RbIr3O6 (C2/m)

RbIr3O6 was built from RbCo3O6 (C2/m; itself a constructed crystal) by replacing Co by Ir.

VASP relaxed the cell in PBEsol, with PBE PAW potentials (O, Rb_sv, Ir), a 520 eV cutoff, Gaussian smearing of 0.1 eV. A copy was also relaxed with the machine-learned potential PET-OMat-S.

Computing times, on virtual CPUs of a shared Intel Xeon server
Method | k-points | One run
PBEsol (VASP) | 8×8×5 | 2.4 min on 4 CPUs
r2SCAN (VASP) | 8×8×5 | 3.8 min on 8 CPUs
MS-B86bl (VASP) | 8×8×5 | 4.7 min on 8 CPUs
HSE06 (VASP) | 5×5×3 | 28 min on 16 CPUs
PET-OMat-S | n/a | under 1 s on 1 CPU
One run is the wall time to compute the 10-atom cell from scratch, at fixed geometry with those k-points, plus any analysis of its bands, orbitals and charges, which differs between methods.

The density of states is a broadened average over interpolated bands, and can be 20% or more from the value at the Fermi level itself.

Formation energy (eV/atom): PBEsol gives −0.885
Volume per atom (Å³): PBEsol gives 16.36, PET-OMat-S gives 17.15
Bulk modulus (GPa): PET-OMat-S gives 55
Density of states at E_F (states/eV per atom): PBEsol gives 0.75

It has no band gap in PBEsol, and the states at the Fermi level are mainly Ir d and O p.

At 0 K, PET-OMat-S finds no imaginary vibration in a supercell of 80 atoms.

The crystal is monoclinic (C2/m). Its primitive cell in fractional coordinates:
a, b, c = 5.442, 5.442, 6.63 Å; α, β, γ = 97.85°, 97.85°, 120°
O 0.2141 0.2141 0.6418
O 0.7859 0.7859 0.3582
O 0.881 0.5475 0.6433
O 0.119 0.4525 0.3567
O 0.4525 0.119 0.3567
O 0.5475 0.881 0.6433
Ir 0.5 0.5 0.5
Ir 0.8329 0.1671 0.5
Ir 0.1671 0.8329 0.5
Rb 0 0 0